Relaxed structures from a DFT study of the 180° domain wall on (10-10) in wurtzite Al0.926Mg0.037Hf0.037N

They can include metastable forms and reference structures, such as a clean host or a free molecule. Learned potentials proposed many of the starting structures, and made any amorphous part.

The alloy with the wall at one place (100 Al, 4 Hf, 4 Mg and 108 N atoms), relaxed in r2SCAN+rVV10:
216
Lattice="9.9869 0 -0.0084 0 9.394 -0.0032 -0.0211 1.559 24.4629" pbc="T T T"
N 2.795 2.134 0.89
Al 4.739 2.22 0.92
Al 9.575 2.231 0.935
N 7.662 2.261 0.934
Al 4.725 5.441 0.924
N 7.667 5.408 0.909
Al 9.577 5.425 0.932
N 2.78 5.521 0.886
N 2.735 8.524 0.948
N 7.718 8.517 0.904
Al 9.633 8.529 0.934
Al 4.663 8.524 0.96
Al 2.134 0.646 1.819
N 0.248 0.701 1.809
N 5.248 0.68 1.832
Al 7.141 0.662 1.813
N 0.16 3.828 1.806
Hf 2.201 3.826 1.795
N 5.168 3.835 1.818
Al 7.115 3.845 1.81
N 0.236 6.959 1.82
Al 2.131 7.011 1.819
N 5.25 6.972 1.836
Al 7.139 6.982 1.803
N 7.776 0.576 3.546
N 2.71 0.687 3.62
Al 4.628 0.698 3.638
Al 9.625 0.676 3.617
N 7.726 3.937 3.566
N 2.731 6.957 3.62
Al 4.639 6.967 3.629
N 7.73 6.976 3.597
Al 9.621 6.972 3.622
N 2.746 3.844 3.745
Al 4.671 3.827 3.676
Al 9.577 3.84 3.65
Mg 7.138 2.221 4.491
N 0.234 2.265 4.514
N 5.093 2.261 4.524
N 0.247 5.403 4.516
N 5.226 5.41 4.539
Al 7.137 5.439 4.468
N 0.253 8.515 4.53
Al 2.147 8.522 4.539
N 5.224 8.513 4.508
Al 7.14 8.526 4.507
Al 2.149 2.229 4.572
Al 2.135 5.432 4.563
Al 4.589 2.216 6.314
Al 9.687 2.223 6.333
N 2.707 5.407 6.346
Al 4.603 5.421 6.332
Al 9.682 5.436 6.313
N 7.778 5.507 6.261
N 2.743 8.521 6.333
Al 4.655 8.534 6.321
N 7.737 8.515 6.323
Al 9.633 8.523 6.321
N 2.676 2.248 6.375
N 7.823 2.166 6.41
N 5.268 0.694 7.117
Al 7.128 0.649 7.249
N 0.239 0.665 7.239
N 0.189 3.844 7.246
Al 2.127 3.835 7.241
N 5.136 3.826 7.237
N 0.25 6.974 7.242
Al 2.15 6.975 7.245
N 5.233 6.952 7.236
Al 7.134 7.005 7.24
Al 2.135 0.668 7.273
Hf 7.192 3.831 7.269
Al 9.641 0.675 9.039
N 2.702 3.841 9.031
N 2.742 6.943 9.026
N 7.735 6.93 9.043
Al 9.635 6.951 9.036
N 2.612 0.677 9.07
Mg 4.67 0.683 9.058
N 7.721 0.673 9.074
Al 4.606 3.826 9.093
Al 9.69 3.835 9.096
Al 4.654 6.949 9.059
N 7.793 3.837 9.215
N 0.22 2.239 9.947
Al 2.12 2.265 9.891
N 0.255 5.419 9.947
Al 2.15 5.404 9.95
Al 2.12 8.489 9.9
Al 7.144 2.232 10.013
N 5.295 2.37 9.998
N 5.224 5.384 9.96
Al 7.122 5.417 10.019
N 5.293 8.399 10.007
N 0.21 8.499 9.972
Al 7.141 8.495 9.967
Al 4.699 2.334 11.739
Al 9.617 2.268 11.747
N 2.797 2.396 11.657
N 2.755 5.394 11.749
Al 9.634 5.389 11.748
N 2.776 8.374 11.687
Al 4.687 8.438 11.735
N 7.72 2.228 11.82
Al 4.646 5.384 11.785
N 7.735 5.404 11.801
N 7.72 8.518 11.798
Al 9.613 8.499 11.769
N 0.246 3.822 12.506
Al 2.123 3.866 12.62
Al 2.139 6.897 12.642
Hf 2.321 10.096 12.644
N 5.252 3.844 12.672
Al 7.167 3.827 12.682
N 5.224 6.931 12.681
Al 7.144 6.949 12.68
N 0.226 6.951 12.653
N 0.238 10.079 12.657
N 5.082 10.077 12.655
Al 7.103 10.07 12.663
Mg 0.23 3.806 14.534
N 2.361 3.788 14.465
N 2.246 6.952 14.54
N 7.189 10.064 14.538
Al 5.293 3.816 14.555
N 7.242 3.815 14.571
Al 0.3 6.946 14.556
Al 5.31 6.945 14.558
N 7.218 6.957 14.561
Al 0.279 10.08 14.593
Al 5.287 10.074 14.566
N 2.237 10.085 14.666
Al 2.833 5.336 15.342
N 4.728 2.232 15.423
Al 7.8 2.233 15.437
N 4.729 5.4 15.423
Al 7.818 5.396 15.429
Al 2.83 8.497 15.426
N 4.713 8.506 15.446
Al 7.81 8.511 15.408
N 9.702 8.51 15.405
N 9.655 2.136 15.491
Al 2.835 2.299 15.455
N 9.664 5.492 15.466
N 2.171 5.273 17.145
Al 0.3 2.232 17.241
N 2.205 2.244 17.242
N 7.203 2.244 17.245
Al 5.31 2.258 17.231
Al 5.349 5.342 17.214
Al 0.258 5.351 17.208
N 7.24 5.379 17.248
Al 0.251 8.543 17.228
Al 5.362 8.535 17.235
N 7.255 8.512 17.235
N 2.17 8.598 17.196
N 4.671 3.818 18.005
Al 2.816 3.771 18.127
Al 7.814 3.801 18.149
N 9.722 3.803 18.125
N 4.798 6.948 18.139
Al 7.825 6.937 18.14
Al 2.815 10.121 18.138
N 4.718 10.069 18.131
Al 7.803 10.092 18.145
Hf 2.749 6.92 18.159
N 9.779 6.948 18.16
N 9.701 10.073 18.16
Al 0.295 3.81 19.948
N 2.226 3.825 19.948
Mg 5.29 3.81 19.943
N 7.342 3.811 19.944
N 7.251 6.945 19.948
N 2.211 10.061 19.93
N 7.213 10.077 19.941
Al 5.347 6.944 19.993
Al 0.259 6.95 20.014
Al 0.308 10.072 19.958
Al 5.303 10.081 19.953
N 2.163 6.951 20.102
Al 2.815 2.231 20.837
N 9.733 2.236 20.848
Al 7.82 2.255 20.825
Al 7.824 5.356 20.834
N 4.722 8.511 20.838
Al 7.803 8.526 20.834
N 4.666 2.136 20.902
Al 2.817 5.358 20.91
N 9.728 5.376 20.871
N 4.669 5.49 20.906
N 9.699 8.524 20.863
Al 2.827 8.551 20.88
N 2.2 2.24 22.644
Al 5.311 2.22 22.634
N 7.207 2.24 22.632
Al 5.316 5.393 22.639
N 7.207 5.382 22.636
Al 5.314 8.527 22.647
N 7.201 8.518 22.628
Al 0.308 2.249 22.661
Al 0.303 5.373 22.687
N 2.206 5.367 22.719
Al 0.311 8.517 22.67
N 2.211 8.533 22.659
Al 2.844 3.773 23.476
N 4.757 3.809 23.505
Al 7.755 3.809 23.497
N 9.687 3.807 23.528
Al 2.84 6.975 23.471
N 4.752 6.959 23.523
Al 7.768 6.951 23.487
N 9.702 6.951 23.524
Al 2.803 10.088 23.526
N 4.724 10.068 23.549
Al 7.79 10.077 23.494
N 9.718 10.077 23.518

The alloy with the wall at one place (100 Al, 4 Hf, 4 Mg and 108 N atoms), relaxed in r2SCAN+rVV10:
216
Lattice="9.9869 0 0.0083 0 9.394 -0.0027 0.0198 1.5603 24.4648" pbc="T T T"
N 7.744 5.383 0.943
N 2.728 8.5 0.935
N 7.594 8.522 0.921
N 2.738 2.274 0.955
Al 4.665 2.264 0.96
N 7.721 2.262 0.963
Al 9.647 2.253 0.982
Al 4.699 5.384 0.987
Al 9.663 5.395 0.997
Al 4.699 8.518 0.953
Mg 9.707 8.521 0.964
N 2.756 5.391 1.073
Al 2.143 0.676 1.787
N 5.233 0.715 1.813
Al 7.131 0.681 1.804
N 0.243 3.82 1.847
Al 2.124 3.813 1.834
N 5.263 3.822 1.832
Al 7.158 3.822 1.818
N 5.239 6.933 1.827
Al 7.147 6.969 1.812
N 0.301 0.808 1.912
N 0.301 6.848 1.91
Al 2.144 6.976 1.895
N 2.799 0.57 3.581
Al 4.712 0.639 3.614
N 7.712 0.704 3.631
Al 9.6 0.68 3.635
N 7.705 3.823 3.641
N 2.789 3.915 3.605
Al 4.706 3.857 3.639
N 7.749 6.939 3.627
Al 4.67 6.963 3.644
Al 9.599 3.847 3.652
Al 9.641 6.937 3.651
N 2.763 6.96 3.676
N 5.303 8.505 4.424
Al 7.127 2.251 4.541
Al 7.15 5.404 4.544
N 0.224 8.523 4.532
Al 7.154 8.508 4.524
Hf 2.217 2.232 4.568
N 0.171 2.267 4.576
N 5.17 2.254 4.554
N 0.25 5.372 4.565
Al 2.15 5.435 4.556
N 5.25 5.394 4.553
Al 2.133 8.476 4.567
N 7.71 2.265 6.347
N 7.748 5.383 6.34
N 7.735 8.519 6.348
Al 4.709 2.256 6.427
Al 9.596 2.266 6.405
N 2.741 5.382 6.35
Al 4.664 5.395 6.371
Al 9.639 5.386 6.366
N 2.609 8.533 6.362
Mg 4.673 8.518 6.353
Al 9.651 8.517 6.36
N 2.782 2.256 6.515
Al 7.133 3.839 7.236
Al 7.135 6.945 7.243
Al 2.141 6.959 7.237
N 0.228 0.708 7.264
Al 2.134 0.653 7.311
Al 7.133 0.687 7.252
N 5.283 0.781 7.343
N 0.248 3.825 7.263
N 5.242 3.836 7.266
Al 2.149 3.864 7.295
N 5.281 6.849 7.319
N 0.233 6.94 7.256
N 7.742 3.831 9.034
N 2.753 6.944 9.041
N 2.747 0.684 9.115
Al 4.668 0.699 9.088
N 7.751 0.692 9.057
Al 9.624 0.692 9.067
N 2.758 3.845 9.07
Al 4.659 3.83 9.074
Al 9.629 3.84 9.07
Al 4.663 6.942 9.061
N 7.752 6.95 9.052
Al 9.631 6.941 9.061
N 0.22 2.264 9.914
Al 2.136 2.289 9.88
Al 7.169 2.263 9.896
N 0.248 5.39 9.937
Al 2.175 5.4 9.934
Al 7.146 5.391 9.903
N 0.22 8.516 9.913
Al 2.135 8.48 9.884
N 5.249 8.514 9.949
Al 7.178 8.516 9.909
N 5.24 2.273 9.961
N 5.222 5.382 9.957
Al 0.28 2.3 11.791
Al 5.415 2.292 11.819
N 7.329 2.272 11.782
N 2.221 2.384 11.759
Al 0.343 5.392 11.823
N 2.268 5.389 11.82
Al 5.358 5.389 11.824
N 7.276 5.38 11.777
N 2.216 8.392 11.763
Al 0.273 8.477 11.794
Al 5.409 8.488 11.817
N 7.324 8.519 11.807
N 4.766 3.82 12.7
Al 7.855 3.846 12.673
N 9.745 3.838 12.71
Al 2.873 3.874 12.693
Al 2.873 6.903 12.694
Al 7.848 6.921 12.683
N 9.746 6.939 12.713
N 4.755 6.957 12.684
Hf 2.804 10.085 12.672
N 4.844 10.09 12.679
Al 7.875 10.102 12.681
N 9.824 10.09 12.701
N 7.214 6.833 14.415
N 7.27 10.198 14.438
Al 0.364 3.834 14.502
N 2.269 3.821 14.493
Al 5.373 3.83 14.503
N 7.267 3.841 14.468
N 2.296 6.945 14.497
Al 5.364 6.932 14.498
Al 0.379 6.956 14.511
Al 5.416 10.102 14.527
Al 0.329 10.078 14.556
N 2.252 10.099 14.621
Al 7.856 2.305 15.341
Al 2.869 2.295 15.436
N 4.757 2.266 15.391
N 9.766 2.275 15.42
Al 2.865 5.383 15.413
N 4.757 5.366 15.39
Al 7.845 5.393 15.38
N 9.764 5.387 15.403
Al 2.865 8.489 15.448
N 4.776 8.534 15.37
Mg 7.844 8.479 15.358
N 9.889 8.508 15.425
N 7.215 2.377 17.131
Al 0.403 2.284 17.203
N 2.299 2.269 17.221
Al 5.312 2.302 17.196
Al 0.36 5.385 17.197
N 2.252 5.373 17.204
Al 5.353 5.398 17.198
N 7.268 5.389 17.198
Al 0.422 8.488 17.199
N 2.315 8.52 17.247
Al 5.307 8.468 17.202
N 7.185 8.41 17.281
N 4.707 6.927 17.998
Al 2.867 3.837 18.118
N 4.764 3.836 18.124
N 9.754 3.819 18.112
Al 7.85 3.872 18.113
Al 2.866 6.928 18.12
Al 7.869 6.905 18.146
N 9.788 6.946 18.109
Al 2.893 10.095 18.117
N 4.833 10.1 18.124
Hf 7.784 10.088 18.137
N 9.842 10.085 18.117
Al 0.364 3.815 19.909
N 2.259 3.8 19.895
Al 5.353 3.816 19.944
N 7.272 3.803 19.922
Al 0.35 6.936 19.92
N 2.277 6.938 19.944
Mg 5.345 6.942 19.926
N 7.399 6.932 19.944
Al 0.402 10.091 19.947
N 2.29 10.108 19.9
Al 5.308 10.087 19.998
N 7.226 10.083 20.093
Al 2.87 2.267 20.825
N 4.761 2.266 20.846
N 9.767 2.264 20.816
Al 2.883 5.335 20.786
Al 7.865 5.378 20.827
N 9.77 5.36 20.83
Al 2.877 8.547 20.782
N 9.773 8.518 20.8
Al 7.865 2.282 20.892
N 4.737 5.271 20.907
Al 7.868 8.466 20.872
N 4.724 8.604 20.911
Al 0.361 2.247 22.635
N 2.267 2.256 22.631
N 2.216 5.238 22.573
Al 0.321 5.317 22.618
Al 5.385 5.348 22.64
Al 5.382 8.538 22.647
Al 0.314 8.577 22.597
N 2.212 8.654 22.558
Al 5.365 2.256 22.656
N 7.248 2.271 22.665
N 7.293 5.379 22.657
N 7.279 8.484 22.671
N 9.72 10.099 23.405
Al 2.877 3.766 23.521
N 4.791 3.812 23.548
Al 7.846 3.807 23.548
N 9.764 3.798 23.544
N 4.789 6.939 23.535
Al 7.885 6.938 23.532
N 9.898 6.944 23.535
Hf 2.709 6.952 23.52
Al 2.871 10.125 23.513
N 4.785 10.087 23.533
Al 7.847 10.086 23.538

The alloy with the wall at one place (100 Al, 4 Hf, 4 Mg and 108 N atoms), relaxed in r2SCAN+rVV10:
216
Lattice="9.9869 0 0 0 9.394 0 0.0403 1.5532 24.4652" pbc="T T T"
N 7.742 5.384 0.944
N 2.726 8.5 0.934
N 7.593 8.522 0.922
N 2.736 2.274 0.954
Al 4.664 2.264 0.959
N 7.72 2.262 0.964
Al 9.645 2.253 0.975
Al 4.698 5.385 0.986
Al 9.661 5.396 0.991
Al 4.698 8.518 0.952
Mg 9.705 8.521 0.957
N 2.755 5.39 1.072
Al 2.141 0.677 1.785
N 5.231 0.715 1.812
Al 7.129 0.681 1.804
N 0.241 3.82 1.849
Al 2.121 3.813 1.832
N 5.262 3.822 1.83
Al 7.156 3.822 1.818
N 5.238 6.934 1.825
Al 7.146 6.969 1.812
N 0.299 0.808 1.914
N 0.299 6.848 1.912
Al 2.142 6.977 1.893
N 2.797 0.572 3.579
Al 4.712 0.64 3.614
N 7.711 0.704 3.632
Al 9.6 0.68 3.63
N 7.704 3.823 3.643
Al 9.599 3.846 3.648
N 2.787 3.914 3.603
Al 4.706 3.857 3.637
N 7.748 6.94 3.629
Al 9.641 6.938 3.647
Al 4.669 6.963 3.643
N 2.762 6.96 3.673
N 5.301 8.505 4.423
Al 7.124 2.251 4.539
Al 2.144 5.434 4.547
N 5.249 5.395 4.548
Al 7.147 5.404 4.541
N 0.224 8.524 4.537
Al 7.152 8.509 4.521
Hf 2.213 2.232 4.565
N 0.17 2.266 4.581
N 5.169 2.255 4.55
N 0.247 5.372 4.568
Al 2.131 8.477 4.56
N 7.72 2.265 6.347
N 2.746 5.383 6.341
N 7.753 5.384 6.34
N 7.741 8.52 6.347
Al 4.701 2.257 6.426
Al 9.595 2.264 6.412
Al 4.656 5.394 6.368
Al 9.634 5.386 6.368
N 2.622 8.533 6.353
Mg 4.669 8.517 6.357
Al 9.644 8.52 6.363
N 2.79 2.257 6.514
Al 7.149 0.688 7.231
N 0.242 3.824 7.241
N 5.232 3.838 7.231
Al 7.146 3.838 7.211
N 0.22 6.943 7.234
Al 7.148 6.946 7.221
Al 2.153 6.959 7.205
N 0.219 0.705 7.255
Al 2.152 0.652 7.283
N 5.277 0.78 7.303
Al 2.166 3.864 7.264
N 5.268 6.848 7.287
Al 0.318 0.692 9.137
Al 5.364 0.702 9.133
N 7.295 0.688 9.133
Al 0.338 3.834 9.126
N 2.264 3.85 9.123
Al 5.343 3.837 9.113
N 7.268 3.828 9.098
Al 0.334 6.947 9.109
N 2.264 6.938 9.092
Al 5.357 6.934 9.118
N 7.288 6.958 9.123
N 2.253 0.685 9.166
Al 2.867 2.289 9.931
Al 2.871 8.481 9.931
N 4.757 2.271 10.007
Al 7.852 2.267 9.958
N 9.742 2.27 9.986
Al 2.861 5.4 9.982
N 4.751 5.383 10.009
Al 7.853 5.39 9.965
N 9.75 5.389 9.998
N 4.764 8.517 9.999
Al 7.858 8.514 9.976
N 9.747 8.512 9.988
N 2.22 2.38 11.727
N 2.22 8.396 11.729
Al 0.31 2.303 11.779
Al 5.407 2.291 11.78
N 7.297 2.273 11.77
Al 0.357 5.392 11.799
N 2.26 5.39 11.79
Al 5.367 5.389 11.793
N 7.26 5.379 11.757
Al 0.308 8.474 11.782
Al 5.407 8.49 11.782
N 7.299 8.52 11.799
N 4.769 3.821 12.691
Al 7.846 3.845 12.682
N 9.749 3.838 12.701
Al 2.866 3.875 12.695
Al 2.867 6.903 12.697
Al 7.842 6.922 12.691
N 9.752 6.939 12.704
N 4.759 6.956 12.677
Hf 2.794 10.086 12.684
N 4.837 10.091 12.676
Al 7.867 10.103 12.688
N 9.837 10.09 12.694
N 7.212 6.832 14.418
N 7.268 10.198 14.441
Al 0.357 3.835 14.501
N 2.266 3.821 14.491
Al 5.367 3.83 14.494
N 7.263 3.841 14.471
N 2.292 6.946 14.495
Al 5.36 6.932 14.49
Al 0.373 6.955 14.51
Al 5.412 10.103 14.519
Al 0.323 10.078 14.559
N 2.246 10.099 14.629
Al 7.854 2.306 15.345
Al 2.867 2.297 15.439
N 4.754 2.266 15.389
N 9.762 2.276 15.415
Al 2.864 5.383 15.413
N 4.754 5.366 15.387
Al 7.843 5.392 15.384
N 9.761 5.387 15.398
N 4.774 8.534 15.368
Mg 7.84 8.478 15.361
N 9.885 8.506 15.419
Al 2.864 8.488 15.451
N 7.212 2.377 17.133
Al 0.399 2.285 17.204
N 2.297 2.27 17.223
Al 5.309 2.302 17.195
Al 0.357 5.385 17.199
N 2.25 5.373 17.203
Al 5.35 5.398 17.195
N 7.265 5.389 17.199
Al 0.419 8.488 17.2
N 2.312 8.519 17.249
Al 5.304 8.468 17.2
N 7.182 8.41 17.283
N 4.705 6.927 17.997
Al 2.865 3.837 18.119
N 4.762 3.836 18.123
N 9.752 3.819 18.106
Al 7.847 3.872 18.115
Al 2.864 6.928 18.121
Al 7.867 6.905 18.147
N 9.786 6.945 18.102
Al 2.89 10.095 18.117
N 4.831 10.1 18.123
Hf 7.781 10.088 18.139
N 9.839 10.085 18.11
Al 0.361 3.815 19.91
N 2.256 3.8 19.895
Al 5.351 3.816 19.944
N 7.269 3.803 19.924
Al 0.348 6.936 19.921
N 2.275 6.938 19.945
Mg 5.343 6.942 19.925
N 7.396 6.932 19.946
Al 0.4 10.091 19.948
N 2.288 10.108 19.901
Al 5.306 10.087 19.998
N 7.224 10.083 20.094
Al 2.867 2.267 20.824
N 4.759 2.267 20.846
N 9.765 2.264 20.809
Al 2.881 5.335 20.786
Al 7.863 5.378 20.828
N 9.768 5.36 20.823
Al 2.875 8.547 20.781
N 9.771 8.518 20.793
Al 7.863 2.282 20.893
N 4.734 5.272 20.906
Al 7.865 8.466 20.873
N 4.722 8.604 20.911
Al 0.359 2.247 22.636
N 2.265 2.256 22.631
N 2.213 5.238 22.573
Al 0.319 5.317 22.619
Al 5.383 5.348 22.639
Al 5.38 8.538 22.647
Al 0.311 8.577 22.599
N 2.21 8.654 22.558
Al 5.363 2.256 22.656
N 7.246 2.271 22.666
N 7.291 5.379 22.658
N 7.278 8.484 22.672
N 9.719 10.099 23.398
Al 2.875 3.767 23.52
N 4.789 3.812 23.547
Al 7.844 3.808 23.549
N 9.762 3.798 23.537
N 4.787 6.939 23.534
Al 7.884 6.939 23.533
N 9.896 6.944 23.529
Hf 2.708 6.952 23.52
Al 2.869 10.125 23.513
N 4.783 10.087 23.532
Al 7.846 10.086 23.539

The alloy with the wall at one place (100 Al, 4 Hf, 4 Mg and 108 N atoms), relaxed in r2SCAN+rVV10:
216
Lattice="9.9869 0 0 0 9.394 0 0.0403 1.5532 24.4652" pbc="T T T"
N 7.756 5.383 0.947
N 2.74 8.5 0.938
N 7.607 8.522 0.926
N 2.75 2.273 0.958
Al 4.678 2.264 0.962
N 7.734 2.261 0.968
Al 9.659 2.253 0.978
Al 4.712 5.384 0.988
Al 9.675 5.395 0.993
Al 4.712 8.518 0.954
Mg 9.719 8.521 0.96
N 2.769 5.391 1.075
Al 2.156 0.676 1.79
N 5.246 0.715 1.814
Al 7.144 0.681 1.808
Al 2.137 3.813 1.836
N 5.277 3.822 1.832
Al 7.171 3.822 1.822
N 5.252 6.933 1.828
Al 7.161 6.969 1.816
N 0.314 0.808 1.917
N 0.256 3.82 1.852
N 0.314 6.848 1.915
Al 2.157 6.977 1.897
N 2.814 0.57 3.583
Al 4.727 0.639 3.614
N 7.727 0.704 3.635
Al 9.615 0.68 3.631
N 7.721 3.824 3.646
Al 9.614 3.847 3.649
N 2.804 3.916 3.605
Al 4.721 3.857 3.638
N 7.764 6.939 3.632
Al 9.655 6.938 3.648
Al 4.685 6.963 3.643
N 2.778 6.96 3.677
N 5.319 8.505 4.423
Al 7.144 2.251 4.546
N 5.267 5.395 4.55
Al 7.167 5.404 4.549
N 0.239 8.524 4.538
Al 7.171 8.508 4.529
Hf 2.232 2.232 4.569
N 0.186 2.267 4.583
N 5.187 2.255 4.552
N 0.265 5.372 4.572
Al 2.165 5.435 4.556
Al 2.149 8.477 4.569
N 2.757 5.383 6.347
N 7.767 5.383 6.346
Mg 4.69 8.518 6.349
Al 4.727 2.257 6.42
N 7.729 2.266 6.352
Al 9.612 2.265 6.404
Al 4.68 5.394 6.362
Al 9.656 5.387 6.365
N 2.625 8.535 6.362
N 7.753 8.52 6.353
Al 9.667 8.519 6.357
N 2.801 2.257 6.513
Al 7.157 3.839 7.247
Al 2.158 6.959 7.238
N 0.244 0.708 7.277
Al 2.152 0.654 7.315
Al 7.158 0.688 7.263
N 5.306 0.782 7.333
N 0.266 3.823 7.272
N 5.263 3.838 7.256
Al 2.167 3.865 7.295
N 5.302 6.846 7.311
N 0.249 6.943 7.266
Al 7.159 6.945 7.253
N 7.757 3.829 9.048
N 2.763 6.938 9.035
Al 4.683 6.934 9.04
N 2.758 0.686 9.113
Al 4.685 0.702 9.064
N 7.77 0.693 9.071
Al 9.658 0.692 9.076
Al 4.681 3.839 9.052
Al 9.656 3.835 9.07
N 2.77 3.853 9.063
Al 9.658 6.949 9.062
N 7.766 6.955 9.065
Al 2.163 2.297 9.91
Al 7.167 2.263 9.928
Al 7.156 5.393 9.939
Al 2.16 8.476 9.912
N 5.272 8.514 9.938
Al 7.171 8.518 9.938
N 0.265 2.265 9.971
N 5.269 2.277 9.957
N 0.273 5.391 9.967
Al 2.174 5.4 9.956
N 5.255 5.382 9.979
N 0.262 8.517 9.974
Al 4.712 2.33 11.732
N 7.743 2.26 11.742
N 2.809 2.411 11.687
N 7.77 5.385 11.727
N 2.806 8.371 11.685
Al 4.708 8.457 11.718
Al 9.639 2.27 11.769
N 2.769 5.387 11.759
Al 4.667 5.387 11.77
Al 9.651 5.395 11.766
N 7.735 8.531 11.767
Al 9.637 8.507 11.778
N 0.243 3.825 12.643
N 5.271 3.84 12.644
Al 7.19 3.843 12.625
Al 2.162 3.879 12.64
Al 2.179 6.899 12.646
N 5.242 6.943 12.623
Al 7.167 6.926 12.623
N 0.258 6.954 12.646
N 5.084 10.088 12.626
Al 7.125 10.105 12.616
N 0.273 10.09 12.66
Hf 2.366 10.087 12.657
N 7.213 10.202 14.45
Al 0.338 3.829 14.537
N 2.264 3.82 14.523
Al 5.375 3.832 14.528
N 7.296 3.842 14.5
N 7.242 6.833 14.452
N 2.298 6.946 14.525
Al 5.366 6.93 14.522
Al 0.358 6.957 14.548
Al 5.341 10.104 14.543
Al 0.336 10.078 14.591
N 2.292 10.095 14.674
Al 7.848 2.292 15.331
Mg 7.836 8.497 15.339
Al 2.875 2.306 15.448
N 4.747 2.28 15.404
N 9.754 2.262 15.419
Al 2.873 5.382 15.405
N 4.756 5.366 15.392
Al 7.86 5.391 15.387
N 9.763 5.386 15.408
N 4.769 8.523 15.382
N 9.874 8.515 15.426
Al 2.877 8.477 15.46
N 7.219 2.371 17.133
Al 0.405 2.282 17.215
N 2.299 2.271 17.233
Al 5.318 2.302 17.205
Al 0.37 5.383 17.209
N 2.26 5.372 17.206
Al 5.359 5.397 17.204
N 7.271 5.386 17.204
Al 0.423 8.487 17.211
Al 5.314 8.466 17.209
N 7.192 8.411 17.279
N 2.314 8.514 17.258
N 4.713 6.925 18.004
Al 2.872 3.837 18.124
N 4.769 3.835 18.129
N 9.758 3.817 18.109
Al 7.853 3.869 18.116
Al 2.87 6.925 18.126
Al 7.872 6.904 18.146
N 9.792 6.943 18.105
Al 2.894 10.093 18.12
N 4.836 10.098 18.127
Hf 7.787 10.086 18.142
N 9.846 10.084 18.116
Al 0.37 3.814 19.914
N 2.265 3.8 19.901
Al 5.36 3.815 19.949
N 7.278 3.801 19.927
Al 0.357 6.935 19.926
Mg 5.352 6.941 19.931
N 7.406 6.932 19.947
N 2.297 10.107 19.906
N 2.283 6.936 19.951
Al 0.409 10.09 19.954
Al 5.313 10.086 20.002
N 7.231 10.082 20.098
Al 2.877 2.266 20.829
N 9.774 2.263 20.813
Al 2.891 5.334 20.791
Al 7.872 5.378 20.83
N 9.777 5.359 20.826
Al 2.884 8.546 20.785
N 9.78 8.517 20.797
N 4.768 2.265 20.85
Al 7.872 2.281 20.896
N 4.744 5.271 20.911
Al 7.875 8.465 20.876
N 4.731 8.603 20.915
Al 0.37 2.246 22.639
N 2.276 2.255 22.636
N 2.224 5.237 22.578
Al 0.33 5.317 22.622
Al 5.395 5.347 22.643
Al 5.392 8.537 22.65
Al 0.322 8.576 22.602
N 2.22 8.653 22.563
Al 5.374 2.255 22.659
N 7.257 2.271 22.67
N 7.303 5.379 22.661
N 7.289 8.483 22.675
N 9.73 10.098 23.401
Al 2.887 3.766 23.524
N 9.774 3.798 23.539
N 4.799 6.938 23.537
Al 7.896 6.938 23.536
N 9.907 6.943 23.531
Hf 2.72 6.952 23.523
Al 2.881 10.124 23.517
N 4.795 10.086 23.535
Al 7.857 10.085 23.543
N 4.801 3.812 23.55
Al 7.856 3.807 23.552
